Relaxed structures: Na2OsCl6

Biaxial strain was applied to Na2OsCl6 in the (0001) plane. Positive strain is tensile. Indices refer to the conventional cell of the ordered crystal (R-3). The atoms and the rest of the lattice relaxed, so that the only stress is the imposed one.

Na2OsCl6 (R-3), spin-polarized, relaxed in r2SCAN+rVV10 (our DFT code) (doubtful):
{"group": "R-3", "cell": {"a": 6.672, "c": 16.42}, "sites": [["Cl", "18f", 0.0265, 0.4044, 0.7489], ["Na", "6c", 0, 0, 0.3063], ["Os", "3a", 0, 0, 0]]}

Na2OsCl6 (R-3), spin-polarized, relaxed in rVV10 (our DFT code):
{"group": "R-3", "cell": {"a": 6.706, "c": 16.236}, "sites": [["Cl", "18f", 0.0224, 0.6186, 0.7508], ["Na", "6c", 0, 0, 0.3022], ["Os", "3a", 0, 0, 0]]}

Na2OsCl6 (R-3), spin-polarized, relaxed in optPBE-vdW (VASP):
{"group": "R-3", "cell": {"a": 6.74, "c": 16.611}, "sites": [["Cl", "18f", 0.027, 0.6242, 0.7489], ["Na", "6c", 0, 0, 0.3064], ["Os", "3a", 0, 0, 0]]}

Na2OsCl6 (R-3), -0.5% biaxial strain in the (0001) plane, spin-polarized, relaxed in r2SCAN+rVV10 (our DFT code) (doubtful):
{"group": "R-3", "cell": {"a": 6.639, "c": 16.483}, "sites": [["Cl", "18f", 0.0251, 0.6208, 0.7488], ["Na", "6c", 0, 0, 0.3058], ["Os", "3a", 0, 0, 0]]}

Na2OsCl6 (R-3), -0.5% biaxial strain in the (0001) plane, spin-polarized, relaxed in rVV10 (our DFT code):
{"group": "R-3", "cell": {"a": 6.672, "c": 16.298}, "sites": [["Cl", "18f", 0.021, 0.6171, 0.7507], ["Na", "6c", 0, 0, 0.3017], ["Os", "3a", 0, 0, 0]]}

Na2OsCl6 (R-3), -0.5% biaxial strain in the (0001) plane, spin-polarized, relaxed in optPBE-vdW (VASP):
{"group": "R-3", "cell": {"a": 6.707, "c": 16.681}, "sites": [["Cl", "18f", 0.0258, 0.4026, 0.7489], ["Na", "6c", 0, 0, 0.3061], ["Os", "3a", 0, 0, 0]]}

Na2OsCl6 (R-3), -1% biaxial strain in the (0001) plane, spin-polarized, relaxed in r2SCAN+rVV10 (our DFT code) (doubtful):
{"group": "R-3", "cell": {"a": 6.606, "c": 16.551}, "sites": [["Cl", "18f", 0.0238, 0.6198, 0.7487], ["Na", "6c", 0, 0, 0.3056], ["Os", "3a", 0, 0, 0]]}

Na2OsCl6 (R-3), -1% biaxial strain in the (0001) plane, spin-polarized, relaxed in rVV10 (our DFT code):
{"group": "R-3", "cell": {"a": 6.638, "c": 16.379}, "sites": [["Cl", "18f", 0.0197, 0.6161, 0.7506], ["Na", "6c", 0, 0, 0.3015], ["Os", "3a", 0, 0, 0]]}

Na2OsCl6 (R-3), -1% biaxial strain in the (0001) plane, spin-polarized, relaxed in optPBE-vdW (VASP):
{"group": "R-3", "cell": {"a": 6.673, "c": 16.74}, "sites": [["Cl", "18f", 0.0243, 0.4027, 0.7488], ["Na", "6c", 0, 0, 0.3055], ["Os", "3a", 0, 0, 0]]}

Na2OsCl6 (R-3), -1.5% biaxial strain in the (0001) plane, spin-polarized, relaxed in r2SCAN+rVV10 (our DFT code) (doubtful):
{"group": "R-3", "cell": {"a": 6.572, "c": 16.617}, "sites": [["Cl", "18f", 0.0225, 0.4038, 0.7487], ["Na", "6c", 0, 0, 0.3053], ["Os", "3a", 0, 0, 0]]}

Na2OsCl6 (R-3), -1.5% biaxial strain in the (0001) plane, spin-polarized, relaxed in rVV10 (our DFT code):
{"group": "R-3", "cell": {"a": 6.605, "c": 16.451}, "sites": [["Cl", "18f", 0.0184, 0.6148, 0.7505], ["Na", "6c", 0, 0, 0.301], ["Os", "3a", 0, 0, 0]]}

Na2OsCl6 (R-3), -1.5% biaxial strain in the (0001) plane, spin-polarized, relaxed in optPBE-vdW (VASP):
{"group": "R-3", "cell": {"a": 6.639, "c": 16.806}, "sites": [["Cl", "18f", 0.0229, 0.6203, 0.7488], ["Na", "6c", 0, 0, 0.3051], ["Os", "3a", 0, 0, 0]]}

Na2OsCl6 (R-3), -1.5% biaxial strain in the (0001) plane, other dimensions held, spin-polarized, relaxed in r2SCAN+rVV10 (our DFT code) (doubtful):
{"group": "R-3", "cell": {"a": 6.572, "c": 16.425}, "sites": [["Cl", "18f", 0.0219, 0.4042, 0.7494], ["Na", "6c", 0, 0, 0.3041], ["Os", "3a", 0, 0, 0]]}

Na2OsCl6 (R-3), -1.5% biaxial strain in the (0001) plane, other dimensions held, spin-polarized, relaxed in rVV10 (our DFT code):
{"group": "R-3", "cell": {"a": 6.605, "c": 16.236}, "sites": [["Cl", "18f", 0.0179, 0.6144, 0.7513], ["Na", "6c", 0, 0, 0.3], ["Os", "3a", 0, 0, 0]]}

Na2OsCl6 (R-3), -1.5% biaxial strain in the (0001) plane, other dimensions held, spin-polarized, relaxed in optPBE-vdW (VASP):
{"group": "R-3", "cell": {"a": 6.639, "c": 16.618}, "sites": [["Cl", "18f", 0.0224, 0.6195, 0.7494], ["Na", "6c", 0, 0, 0.3041], ["Os", "3a", 0, 0, 0]]}
